Relaxed structures from a DFT study of an adlayer of CN on Ru(10-15)

They can include metastable forms and reference structures, such as a clean host or a free molecule. Learned potentials proposed many of the starting structures, and made any amorphous part.

A slab (CNRu80), relaxed in rev-vdW-DF2 with the first 40 atoms held:
82
Lattice="12.5651 0 0 -1.1695 10.7792 0 0 0 25" pbc="T T F"
Ru 6.883 0.747 6
Ru 6.591 3.442 6
Ru 6.299 6.136 6
Ru 6.006 8.831 6
Ru 0.308 0.034 6.134
Ru 0.016 2.728 6.134
Ru -0.276 5.423 6.134
Ru -0.569 8.118 6.134
Ru 4.544 1.856 6.803
Ru 4.252 4.551 6.803
Ru 3.96 7.246 6.803
Ru 3.667 9.941 6.803
Ru 10.535 1.143 6.937
Ru 10.242 3.838 6.937
Ru 9.95 6.533 6.937
Ru 9.657 9.227 6.937
Ru 2.498 0.271 7.607
Ru 2.205 2.966 7.607
Ru 1.913 5.661 7.607
Ru 1.621 8.355 7.607
Ru 8.196 2.252 7.741
Ru 7.903 4.947 7.741
Ru 7.611 7.642 7.741
Ru 7.318 10.337 7.741
Ru 0.159 1.381 8.411
Ru -0.134 4.075 8.411
Ru -0.426 6.77 8.411
Ru -0.718 9.465 8.411
Ru 6.149 0.667 8.544
Ru 5.857 3.362 8.544
Ru 5.564 6.057 8.544
Ru 5.272 8.752 8.544
Ru 10.385 2.49 9.214
Ru 10.092 5.185 9.214
Ru 9.8 7.88 9.214
Ru 9.508 10.574 9.214
Ru 3.81 1.777 9.348
Ru 3.518 4.471 9.348
Ru 3.225 7.166 9.348
Ru 2.933 9.861 9.348
Ru 8.333 0.898 10.009
Ru 8.028 3.598 9.991
Ru 7.748 6.3 10.008
Ru 7.471 8.99 10.007
Ru 1.771 0.191 10.115
Ru 1.476 2.885 10.123
Ru 1.182 5.582 10.121
Ru 0.89 8.276 10.114
Ru 6.006 2.027 10.804
Ru 5.713 4.699 10.805
Ru 5.413 7.413 10.798
Ru 5.121 10.09 10.8
Ru 11.676 3.993 10.939
Ru 11.977 1.315 10.958
Ru 11.397 6.675 10.958
Ru 11.091 9.383 10.951
Ru 3.935 0.425 11.649
Ru 3.634 3.125 11.644
Ru 3.05 8.514 11.643
Ru 9.64 2.342 11.703
Ru 9.334 5.169 11.703
Ru 3.342 5.809 11.653
Ru 9.043 7.795 11.735
Ru 8.75 10.494 11.733
Ru 1.608 1.512 12.326
Ru 1.279 4.229 12.329
Ru 1.021 6.948 12.326
Ru 0.695 9.619 12.328
Ru 7.531 0.788 12.476
Ru 6.941 6.237 12.473
Ru 6.681 8.906 12.474
Ru 7.303 3.521 12.609
Ru 11.864 2.666 13.136
Ru 11.574 5.33 13.137
Ru 11.327 8.048 13.096
Ru 11.035 10.737 13.097
Ru 5.323 1.945 13.233
C 9.256 3.73 13.235
Ru 5.033 4.635 13.236
Ru 4.723 7.33 13.232
Ru 4.436 10.023 13.237
N 10.373 3.85 13.917

A slab (CNRu80), relaxed in rev-vdW-DF2 with the first 40 atoms held:
82
Lattice="12.5651 0 0 -1.1695 10.7792 0 0 0 25" pbc="T T F"
Ru 6.883 0.747 6
Ru 6.591 3.442 6
Ru 6.299 6.136 6
Ru 6.006 8.831 6
Ru 0.308 0.034 6.134
Ru 0.016 2.728 6.134
Ru -0.276 5.423 6.134
Ru -0.569 8.118 6.134
Ru 4.544 1.856 6.803
Ru 4.252 4.551 6.803
Ru 3.96 7.246 6.803
Ru 3.667 9.941 6.803
Ru 10.535 1.143 6.937
Ru 10.242 3.838 6.937
Ru 9.95 6.533 6.937
Ru 9.657 9.227 6.937
Ru 2.498 0.271 7.607
Ru 2.205 2.966 7.607
Ru 1.913 5.661 7.607
Ru 1.621 8.355 7.607
Ru 8.196 2.252 7.741
Ru 7.903 4.947 7.741
Ru 7.611 7.642 7.741
Ru 7.318 10.337 7.741
Ru 0.159 1.381 8.411
Ru -0.134 4.075 8.411
Ru -0.426 6.77 8.411
Ru -0.718 9.465 8.411
Ru 6.149 0.667 8.544
Ru 5.857 3.362 8.544
Ru 5.564 6.057 8.544
Ru 5.272 8.752 8.544
Ru 10.385 2.49 9.214
Ru 10.092 5.185 9.214
Ru 9.8 7.88 9.214
Ru 9.508 10.574 9.214
Ru 3.81 1.777 9.348
Ru 3.518 4.471 9.348
Ru 3.225 7.166 9.348
Ru 2.933 9.861 9.348
Ru 8.347 0.905 10.015
Ru 8.028 3.598 9.984
Ru 7.763 6.297 10.015
Ru 7.474 8.99 10.008
Ru 1.768 0.186 10.109
Ru 1.477 2.885 10.123
Ru 1.185 5.583 10.121
Ru 0.887 8.28 10.108
Ru 5.996 2.025 10.807
Ru 5.705 4.699 10.808
Ru 5.412 7.412 10.793
Ru 5.122 10.091 10.794
Ru 11.687 3.995 10.933
Ru 11.092 9.384 10.946
Ru 11.973 1.311 10.956
Ru 11.392 6.677 10.955
Ru 3.931 0.425 11.643
Ru 3.631 3.125 11.64
Ru 3.347 5.81 11.646
Ru 3.048 8.513 11.638
Ru 9.634 2.355 11.732
Ru 9.331 5.154 11.73
Ru 9.042 7.795 11.739
Ru 8.75 10.495 11.738
Ru 1.623 1.506 12.32
Ru 1.292 4.232 12.338
Ru 1.036 6.956 12.319
Ru 0.697 9.618 12.322
Ru 7.525 0.781 12.472
Ru 6.934 6.244 12.471
Ru 6.677 8.905 12.472
Ru 7.237 3.514 12.568
Ru 11.915 2.672 13.125
Ru 11.623 5.337 13.127
Ru 11.325 8.056 13.096
Ru 11.034 10.728 13.097
Ru 5.304 1.935 13.236
Ru 5.013 4.64 13.239
Ru 4.719 7.332 13.23
Ru 4.431 10.021 13.233
N 9.117 3.715 13.31
C 10.354 3.848 13.694

A slab (C4N4Ru80), relaxed in rev-vdW-DF2 with the first 40 atoms held:
88
Lattice="12.5651 0 0 -1.1695 10.7792 0 0 0 25" pbc="T T F"
Ru 6.883 0.747 6
Ru 6.591 3.442 6
Ru 6.299 6.136 6
Ru 6.006 8.831 6
Ru 0.308 0.034 6.134
Ru 0.016 2.728 6.134
Ru -0.276 5.423 6.134
Ru -0.569 8.118 6.134
Ru 4.544 1.856 6.803
Ru 4.252 4.551 6.803
Ru 3.96 7.246 6.803
Ru 3.667 9.941 6.803
Ru 10.535 1.143 6.937
Ru 10.242 3.838 6.937
Ru 9.95 6.533 6.937
Ru 9.657 9.227 6.937
Ru 2.498 0.271 7.607
Ru 2.205 2.966 7.607
Ru 1.913 5.661 7.607
Ru 1.621 8.355 7.607
Ru 8.196 2.252 7.741
Ru 7.903 4.947 7.741
Ru 7.611 7.642 7.741
Ru 7.318 10.337 7.741
Ru 0.159 1.381 8.411
Ru -0.134 4.075 8.411
Ru -0.426 6.77 8.411
Ru -0.718 9.465 8.411
Ru 6.149 0.667 8.544
Ru 5.857 3.362 8.544
Ru 5.564 6.057 8.544
Ru 5.272 8.752 8.544
Ru 10.385 2.49 9.214
Ru 10.092 5.185 9.214
Ru 9.8 7.88 9.214
Ru 9.508 10.574 9.214
Ru 3.81 1.777 9.348
Ru 3.518 4.471 9.348
Ru 3.225 7.166 9.348
Ru 2.933 9.861 9.348
Ru 8.315 0.905 10.015
Ru 8.031 3.598 9.99
Ru 7.745 6.292 10.002
Ru 7.433 8.986 9.996
Ru 1.744 0.189 10.144
Ru 1.474 2.888 10.14
Ru 1.184 5.579 10.137
Ru 0.866 8.275 10.142
Ru 5.991 2.04 10.822
Ru 5.711 4.69 10.804
Ru 5.41 7.414 10.819
Ru 5.106 10.081 10.846
Ru 11.678 3.995 10.944
Ru 11.099 9.384 10.947
Ru 11.985 1.295 10.972
Ru 11.402 6.697 10.973
Ru 3.971 0.435 11.547
Ru 3.091 8.511 11.538
Ru 3.64 3.14 11.637
Ru 9.624 2.358 11.703
Ru 9.335 5.153 11.695
Ru 3.354 5.796 11.657
Ru 9.038 7.743 11.707
Ru 8.73 10.544 11.706
Ru 1.608 1.563 12.416
Ru 1.253 4.228 12.35
Ru 1.032 6.899 12.418
Ru 7.527 0.833 12.48
Ru 6.955 6.193 12.47
Ru 7.348 3.544 12.602
Ru 6.732 8.899 12.602
Ru 0.723 9.622 12.556
Ru 11.867 2.669 13.142
Ru 11.585 5.331 13.145
Ru 5.035 4.623 13.223
Ru 11.229 8.047 13.165
C 8.66 9.119 13.248
Ru 10.935 10.72 13.164
Ru 5.301 1.955 13.284
C 9.284 3.739 13.275
Ru 4.719 7.33 13.272
C 2.934 0.397 13.44
C 2.075 8.331 13.44
Ru 4.374 10.009 13.356
N 9.769 9.239 13.945
N 10.387 3.858 13.962
N 4.059 0.559 14.089
N 3.196 8.414 14.104

A slab (C4N4Ru80), relaxed in rev-vdW-DF2 with the first 40 atoms held:
88
Lattice="12.5651 0 0 -1.1695 10.7792 0 0 0 25" pbc="T T F"
Ru 6.883 0.747 6
Ru 6.591 3.442 6
Ru 6.299 6.136 6
Ru 6.006 8.831 6
Ru 0.308 0.034 6.134
Ru 0.016 2.728 6.134
Ru -0.276 5.423 6.134
Ru -0.569 8.118 6.134
Ru 4.544 1.856 6.803
Ru 4.252 4.551 6.803
Ru 3.96 7.246 6.803
Ru 3.667 9.941 6.803
Ru 10.535 1.143 6.937
Ru 10.242 3.838 6.937
Ru 9.95 6.533 6.937
Ru 9.657 9.227 6.937
Ru 2.498 0.271 7.607
Ru 2.205 2.966 7.607
Ru 1.913 5.661 7.607
Ru 1.621 8.355 7.607
Ru 8.196 2.252 7.741
Ru 7.903 4.947 7.741
Ru 7.611 7.642 7.741
Ru 7.318 10.337 7.741
Ru 0.159 1.381 8.411
Ru -0.134 4.075 8.411
Ru -0.426 6.77 8.411
Ru -0.718 9.465 8.411
Ru 6.149 0.667 8.544
Ru 5.857 3.362 8.544
Ru 5.564 6.057 8.544
Ru 5.272 8.752 8.544
Ru 10.385 2.49 9.214
Ru 10.092 5.185 9.214
Ru 9.8 7.88 9.214
Ru 9.508 10.574 9.214
Ru 3.81 1.777 9.348
Ru 3.518 4.471 9.348
Ru 3.225 7.166 9.348
Ru 2.933 9.861 9.348
Ru 8.311 0.901 10.013
Ru 8.031 3.596 9.99
Ru 7.726 6.29 10.014
Ru 7.447 8.985 9.99
Ru 1.744 0.191 10.13
Ru 1.159 5.581 10.131
Ru 1.473 2.888 10.155
Ru 0.888 8.278 10.155
Ru 5.989 2.042 10.818
Ru 5.701 4.676 10.818
Ru 5.404 7.432 10.818
Ru 5.117 10.065 10.818
Ru 11.679 4.001 10.945
Ru 11.094 9.391 10.945
Ru 11.985 1.303 10.973
Ru 11.4 6.692 10.973
Ru 3.978 0.429 11.564
Ru 3.634 3.124 11.616
Ru 3.394 5.818 11.563
Ru 3.049 8.513 11.616
Ru 9.624 2.352 11.704
Ru 9.316 5.154 11.703
Ru 9.04 7.741 11.704
Ru 8.731 10.543 11.703
Ru 1.594 1.557 12.427
Ru 1.265 4.182 12.437
Ru 1.011 6.947 12.428
Ru 0.681 9.571 12.437
Ru 7.516 0.812 12.482
Ru 6.93 6.201 12.482
Ru 7.369 3.523 12.59
Ru 6.784 8.914 12.59
Ru 11.863 2.668 13.148
Ru 11.279 8.057 13.148
Ru 11.51 5.34 13.161
Ru 10.925 10.729 13.162
Ru 5.29 1.979 13.281
C 9.283 3.724 13.272
Ru 5.019 4.582 13.28
Ru 4.705 7.369 13.281
C 8.698 9.113 13.272
Ru 4.435 9.972 13.279
C 2.882 0.304 13.401
C 2.299 5.691 13.401
N 4.072 0.421 13.945
N 3.488 5.81 13.946
N 10.379 3.852 13.973
N 9.795 9.241 13.974

A slab (C4N4Ru80), relaxed in rev-vdW-DF2 with the first 40 atoms held:
88
Lattice="12.5651 0 0 -1.1695 10.7792 0 0 0 25" pbc="T T F"
Ru 6.883 0.747 6
Ru 6.591 3.442 6
Ru 6.299 6.136 6
Ru 6.006 8.831 6
Ru 0.308 0.034 6.134
Ru 0.016 2.728 6.134
Ru -0.276 5.423 6.134
Ru -0.569 8.118 6.134
Ru 4.544 1.856 6.803
Ru 4.252 4.551 6.803
Ru 3.96 7.246 6.803
Ru 3.667 9.941 6.803
Ru 10.535 1.143 6.937
Ru 10.242 3.838 6.937
Ru 9.95 6.533 6.937
Ru 9.657 9.227 6.937
Ru 2.498 0.271 7.607
Ru 2.205 2.966 7.607
Ru 1.913 5.661 7.607
Ru 1.621 8.355 7.607
Ru 8.196 2.252 7.741
Ru 7.903 4.947 7.741
Ru 7.611 7.642 7.741
Ru 7.318 10.337 7.741
Ru 0.159 1.381 8.411
Ru -0.134 4.075 8.411
Ru -0.426 6.77 8.411
Ru -0.718 9.465 8.411
Ru 6.149 0.667 8.544
Ru 5.857 3.362 8.544
Ru 5.564 6.057 8.544
Ru 5.272 8.752 8.544
Ru 10.385 2.49 9.214
Ru 10.092 5.185 9.214
Ru 9.8 7.88 9.214
Ru 9.508 10.574 9.214
Ru 3.81 1.777 9.348
Ru 3.518 4.471 9.348
Ru 3.225 7.166 9.348
Ru 2.933 9.861 9.348
Ru 8.334 0.907 9.999
Ru 8.017 3.597 9.995
Ru 7.749 6.297 9.999
Ru 7.432 8.987 9.995
Ru 1.451 2.881 10.132
Ru 0.866 8.271 10.132
Ru 1.768 0.191 10.154
Ru 1.183 5.58 10.154
Ru 5.997 2.021 10.821
Ru 5.706 4.708 10.823
Ru 5.411 7.41 10.821
Ru 5.121 10.098 10.823
Ru 11.68 3.988 10.946
Ru 11.095 9.378 10.945
Ru 11.986 1.301 10.977
Ru 11.401 6.691 10.976
Ru 3.685 3.131 11.548
Ru 3.1 8.521 11.548
Ru 3.934 0.424 11.633
Ru 3.349 5.813 11.633
Ru 9.621 2.36 11.703
Ru 9.319 5.152 11.701
Ru 9.035 7.75 11.703
Ru 8.734 10.541 11.701
Ru 1.606 1.514 12.428
Ru 1.258 4.274 12.442
Ru 1.021 6.904 12.428
Ru 0.673 9.664 12.442
Ru 7.565 0.828 12.468
Ru 6.98 6.219 12.467
Ru 7.302 3.522 12.616
Ru 6.716 8.911 12.616
Ru 11.57 5.324 13.149
Ru 10.985 10.714 13.148
Ru 11.798 2.655 13.161
Ru 11.213 8.044 13.161
Ru 5.294 1.929 13.281
C 9.24 3.737 13.256
Ru 5.006 4.652 13.283
Ru 4.709 7.319 13.281
C 8.653 9.126 13.257
Ru 4.422 10.041 13.283
C 2.605 3.012 13.399
C 2.02 8.402 13.399
N 10.348 3.857 13.948
N 9.762 9.246 13.947
N 3.758 3.155 14.004
N 3.173 8.546 14.003

A slab (C8N8Ru80), relaxed in rev-vdW-DF2 with the first 40 atoms held:
96
Lattice="12.5651 0 0 -1.1695 10.7792 0 0 0 25" pbc="T T F"
Ru 6.883 0.747 6
Ru 6.591 3.442 6
Ru 6.299 6.136 6
Ru 6.006 8.831 6
Ru 0.308 0.034 6.134
Ru 0.016 2.728 6.134
Ru -0.276 5.423 6.134
Ru -0.569 8.118 6.134
Ru 4.544 1.856 6.803
Ru 4.252 4.551 6.803
Ru 3.96 7.246 6.803
Ru 3.667 9.941 6.803
Ru 10.535 1.143 6.937
Ru 10.242 3.838 6.937
Ru 9.95 6.533 6.937
Ru 9.657 9.227 6.937
Ru 2.498 0.271 7.607
Ru 2.205 2.966 7.607
Ru 1.913 5.661 7.607
Ru 1.621 8.355 7.607
Ru 8.196 2.252 7.741
Ru 7.903 4.947 7.741
Ru 7.611 7.642 7.741
Ru 7.318 10.337 7.741
Ru 0.159 1.381 8.411
Ru -0.134 4.075 8.411
Ru -0.426 6.77 8.411
Ru -0.718 9.465 8.411
Ru 6.149 0.667 8.544
Ru 5.857 3.362 8.544
Ru 5.564 6.057 8.544
Ru 5.272 8.752 8.544
Ru 10.385 2.49 9.214
Ru 10.092 5.185 9.214
Ru 9.8 7.88 9.214
Ru 9.508 10.574 9.214
Ru 3.81 1.777 9.348
Ru 3.518 4.471 9.348
Ru 3.225 7.166 9.348
Ru 2.933 9.861 9.348
Ru 8.291 0.899 10.002
Ru 7.999 3.594 10.002
Ru 7.706 6.289 10.002
Ru 7.414 8.984 10.001
Ru 1.736 0.189 10.159
Ru 1.443 2.884 10.159
Ru 1.151 5.579 10.159
Ru 0.859 8.274 10.159
Ru 5.978 2.012 10.851
Ru 5.686 4.707 10.851
Ru 5.393 7.401 10.851
Ru 5.101 10.096 10.851
Ru 11.978 1.301 10.972
Ru 11.686 3.995 10.972
Ru 11.394 6.69 10.972
Ru 11.101 9.385 10.972
Ru 3.958 0.429 11.544
Ru 3.666 3.124 11.543
Ru 3.374 5.818 11.543
Ru 3.081 8.513 11.543
Ru 9.614 2.406 11.689
Ru 9.322 5.101 11.689
Ru 9.03 7.796 11.689
Ru 8.737 10.491 11.689
Ru 1.598 1.538 12.528
Ru 1.307 4.232 12.528
Ru 1.014 6.926 12.529
Ru 0.72 9.621 12.528
Ru 7.599 0.824 12.603
Ru 7.306 3.519 12.604
Ru 7.015 6.214 12.603
Ru 6.722 8.909 12.604
C 9.511 1.032 13.253
Ru 5.26 1.937 13.345
Ru 11.735 2.637 13.256
C 9.219 3.727 13.253
Ru 4.967 4.629 13.346
Ru 11.442 5.332 13.256
C 8.927 6.422 13.253
Ru 4.675 7.325 13.345
Ru 11.15 8.027 13.256
C 8.633 9.116 13.254
Ru 4.383 10.018 13.344
Ru 10.857 10.722 13.256
C 2.899 0.316 13.468
C 2.609 3.011 13.468
C 2.317 5.705 13.467
C 2.022 8.401 13.468
N 10.593 1.15 13.999
N 10.301 3.845 13.998
N 10.008 6.54 13.999
N 9.715 9.234 13.998
N 4.062 0.442 14.051
N 3.769 3.137 14.059
N 3.477 5.832 14.058
N 3.184 8.526 14.055

A slab (C8N8Ru80), relaxed in rev-vdW-DF2 with the first 40 atoms held:
96
Lattice="12.5651 0 0 -1.1695 10.7792 0 0 0 25" pbc="T T F"
Ru 6.883 0.747 6
Ru 6.591 3.442 6
Ru 6.299 6.136 6
Ru 6.006 8.831 6
Ru 0.308 0.034 6.134
Ru 0.016 2.728 6.134
Ru -0.276 5.423 6.134
Ru -0.569 8.118 6.134
Ru 4.544 1.856 6.803
Ru 4.252 4.551 6.803
Ru 3.96 7.246 6.803
Ru 3.667 9.941 6.803
Ru 10.535 1.143 6.937
Ru 10.242 3.838 6.937
Ru 9.95 6.533 6.937
Ru 9.657 9.227 6.937
Ru 2.498 0.271 7.607
Ru 2.205 2.966 7.607
Ru 1.913 5.661 7.607
Ru 1.621 8.355 7.607
Ru 8.196 2.252 7.741
Ru 7.903 4.947 7.741
Ru 7.611 7.642 7.741
Ru 7.318 10.337 7.741
Ru 0.159 1.381 8.411
Ru -0.134 4.075 8.411
Ru -0.426 6.77 8.411
Ru -0.718 9.465 8.411
Ru 6.149 0.667 8.544
Ru 5.857 3.362 8.544
Ru 5.564 6.057 8.544
Ru 5.272 8.752 8.544
Ru 10.385 2.49 9.214
Ru 10.092 5.185 9.214
Ru 9.8 7.88 9.214
Ru 9.508 10.574 9.214
Ru 3.81 1.777 9.348
Ru 3.518 4.471 9.348
Ru 3.225 7.166 9.348
Ru 2.933 9.861 9.348
Ru 8.292 0.897 9.999
Ru 7.997 3.594 9.998
Ru 7.707 6.293 9.998
Ru 7.413 8.983 10
Ru 0.859 8.275 10.145
Ru 1.733 0.187 10.169
Ru 1.444 2.885 10.153
Ru 1.148 5.579 10.169
Ru 5.975 2.012 10.849
Ru 5.681 4.705 10.848
Ru 5.392 7.405 10.848
Ru 5.101 10.093 10.849
Ru 11.975 1.301 10.969
Ru 11.683 3.994 10.969
Ru 11.399 6.685 10.977
Ru 11.106 9.391 10.977
Ru 3.956 0.431 11.54
Ru 3.372 5.816 11.54
Ru 3.671 3.125 11.554
Ru 3.061 8.511 11.573
Ru 9.615 2.407 11.689
Ru 9.325 5.103 11.686
Ru 9.03 7.796 11.687
Ru 8.742 10.49 11.686
Ru 1.589 1.538 12.52
Ru 1.297 4.23 12.522
Ru 0.986 6.915 12.528
Ru 0.69 9.627 12.53
Ru 7.616 0.842 12.599
Ru 7.316 3.521 12.592
Ru 7.033 6.199 12.597
Ru 6.715 8.909 12.605
C 8.629 9.117 13.249
C 9.52 1.034 13.256
Ru 11.732 2.638 13.255
C 9.217 3.725 13.258
Ru 11.438 5.332 13.255
C 8.931 6.421 13.256
Ru 11.133 8.027 13.258
Ru 10.853 10.718 13.255
Ru 5.276 1.895 13.351
Ru 4.974 4.673 13.351
Ru 4.703 7.286 13.354
Ru 4.402 10.064 13.354
C 2.898 0.336 13.453
C 2.583 3.007 13.466
C 2.318 5.686 13.453
N 1.903 8.387 13.554
C 3.192 8.527 13.743
N 10.597 1.152 14.006
N 3.784 3.138 13.964
N 10.298 3.843 14.003
N 10.005 6.536 14.013
N 9.703 9.236 14.006
N 4.036 0.422 14.088
N 3.448 5.846 14.089

A slab (C8N8Ru80), relaxed in rev-vdW-DF2 with the first 40 atoms held:
96
Lattice="12.5651 0 0 -1.1695 10.7792 0 0 0 25" pbc="T T F"
Ru 6.883 0.747 6
Ru 6.591 3.442 6
Ru 6.299 6.136 6
Ru 6.006 8.831 6
Ru 0.308 0.034 6.134
Ru 0.016 2.728 6.134
Ru -0.276 5.423 6.134
Ru -0.569 8.118 6.134
Ru 4.544 1.856 6.803
Ru 4.252 4.551 6.803
Ru 3.96 7.246 6.803
Ru 3.667 9.941 6.803
Ru 10.535 1.143 6.937
Ru 10.242 3.838 6.937
Ru 9.95 6.533 6.937
Ru 9.657 9.227 6.937
Ru 2.498 0.271 7.607
Ru 2.205 2.966 7.607
Ru 1.913 5.661 7.607
Ru 1.621 8.355 7.607
Ru 8.196 2.252 7.741
Ru 7.903 4.947 7.741
Ru 7.611 7.642 7.741
Ru 7.318 10.337 7.741
Ru 0.159 1.381 8.411
Ru -0.134 4.075 8.411
Ru -0.426 6.77 8.411
Ru -0.718 9.465 8.411
Ru 6.149 0.667 8.544
Ru 5.857 3.362 8.544
Ru 5.564 6.057 8.544
Ru 5.272 8.752 8.544
Ru 10.385 2.49 9.214
Ru 10.092 5.185 9.214
Ru 9.8 7.88 9.214
Ru 9.508 10.574 9.214
Ru 3.81 1.777 9.348
Ru 3.518 4.471 9.348
Ru 3.225 7.166 9.348
Ru 2.933 9.861 9.348
Ru 8.312 0.9 9.974
Ru 8.011 3.593 10.003
Ru 7.729 6.292 9.992
Ru 7.427 8.983 9.999
Ru 1.159 5.58 10.143
Ru 0.869 8.273 10.148
Ru 1.737 0.189 10.154
Ru 1.437 2.881 10.153
Ru 5.691 4.691 10.847
Ru 6.004 2.016 10.852
Ru 5.393 7.412 10.851
Ru 5.116 10.098 10.86
Ru 11.963 1.297 10.968
Ru 11.671 3.978 10.959
Ru 11.405 6.693 10.963
Ru 11.085 9.396 10.959
Ru 3.382 5.816 11.537
Ru 3.097 8.528 11.543
Ru 3.962 0.424 11.57
Ru 3.656 3.143 11.582
Ru 9.618 2.421 11.705
Ru 9.322 5.165 11.676
Ru 9.046 7.734 11.676
Ru 8.742 10.472 11.703
Ru 1.536 1.523 12.51
Ru 1.252 4.263 12.521
Ru 6.988 6.213 12.472
Ru 1.033 6.925 12.516
Ru 0.681 9.585 12.524
Ru 7.354 3.578 12.59
Ru 6.761 8.866 12.6
Ru 7.646 0.816 12.688
Ru 11.508 5.371 13.167
Ru 11.225 8.007 13.167
C 9.564 1.027 13.255
Ru 11.719 2.645 13.267
C 9.235 3.886 13.279
Ru 4.975 4.678 13.349
C 8.673 8.959 13.278
Ru 10.843 10.706 13.268
C 2.82 0.302 13.442
Ru 5.293 1.984 13.402
C 2.491 3.004 13.443
Ru 4.66 7.315 13.358
Ru 4.406 9.939 13.367
C 2.33 5.703 13.465
C 2.026 8.398 13.465
N 3.735 3.148 13.829
N 4.047 0.423 13.859
N 10.32 3.997 14.008
N 9.76 9.086 14.001
N 10.599 1.148 14.055
N 3.465 5.821 14.104
N 3.164 8.516 14.097
C 6.959 1.056 14.524
N 6.4 1.432 15.514

A slab (C8N8Ru80), relaxed in rev-vdW-DF2 with the first 40 atoms held:
96
Lattice="12.5651 0 0 -1.1695 10.7792 0 0 0 25" pbc="T T F"
Ru 6.883 0.747 6
Ru 6.591 3.442 6
Ru 6.299 6.136 6
Ru 6.006 8.831 6
Ru 0.308 0.034 6.134
Ru 0.016 2.728 6.134
Ru -0.276 5.423 6.134
Ru -0.569 8.118 6.134
Ru 4.544 1.856 6.803
Ru 4.252 4.551 6.803
Ru 3.96 7.246 6.803
Ru 3.667 9.941 6.803
Ru 10.535 1.143 6.937
Ru 10.242 3.838 6.937
Ru 9.95 6.533 6.937
Ru 9.657 9.227 6.937
Ru 2.498 0.271 7.607
Ru 2.205 2.966 7.607
Ru 1.913 5.661 7.607
Ru 1.621 8.355 7.607
Ru 8.196 2.252 7.741
Ru 7.903 4.947 7.741
Ru 7.611 7.642 7.741
Ru 7.318 10.337 7.741
Ru 0.159 1.381 8.411
Ru -0.134 4.075 8.411
Ru -0.426 6.77 8.411
Ru -0.718 9.465 8.411
Ru 6.149 0.667 8.544
Ru 5.857 3.362 8.544
Ru 5.564 6.057 8.544
Ru 5.272 8.752 8.544
Ru 10.385 2.49 9.214
Ru 10.092 5.185 9.214
Ru 9.8 7.88 9.214
Ru 9.508 10.574 9.214
Ru 3.81 1.777 9.348
Ru 3.518 4.471 9.348
Ru 3.225 7.166 9.348
Ru 2.933 9.861 9.348
Ru 8.31 0.898 9.989
Ru 8.015 3.588 10.007
Ru 7.718 6.288 10.016
Ru 7.426 8.986 9.999
Ru 1.747 0.188 10.144
Ru 1.452 2.89 10.139
Ru 1.15 5.581 10.15
Ru 0.854 8.279 10.155
Ru 5.989 2.027 10.846
Ru 5.707 4.706 10.833
Ru 5.415 7.397 10.862
Ru 5.102 10.086 10.85
Ru 11.991 1.296 10.96
Ru 11.671 4.014 10.956
Ru 11.383 6.686 10.972
Ru 11.094 9.371 10.957
Ru 3.965 0.431 11.535
Ru 3.08 8.513 11.54
Ru 3.68 3.117 11.569
Ru 3.369 5.826 11.563
Ru 9.638 2.337 11.671
Ru 9.34 5.087 11.703
Ru 9.032 7.817 11.709
Ru 8.739 10.55 11.675
Ru 7.582 0.809 12.477
Ru 1.588 1.516 12.507
Ru 1.245 4.233 12.51
Ru 0.979 6.953 12.511
Ru 0.708 9.637 12.529
Ru 6.752 8.956 12.594
Ru 7.435 3.428 12.748
Ru 7.055 6.249 12.726
Ru 11.813 2.616 13.161
C 9.01 6.458 13.241
Ru 10.929 10.752 13.16
C 9.368 3.553 13.273
Ru 11.447 5.329 13.268
Ru 4.665 7.413 13.342
Ru 11.151 8.052 13.263
C 8.637 9.272 13.286
Ru 5.268 1.876 13.352
C 2.503 3.008 13.446
C 2.232 5.719 13.442
C 2.026 8.409 13.449
Ru 4.354 10.028 13.354
C 2.919 0.323 13.459
Ru 5.007 4.642 13.457
N 3.753 3.149 13.816
N 3.449 5.866 13.88
N 9.729 9.382 14.001
N 4.043 0.45 14.121
N 10.402 3.717 14.058
N 10.033 6.554 14.059
N 3.154 8.54 14.103
C 6.934 4.597 14.217
N 6.505 5.601 14.834
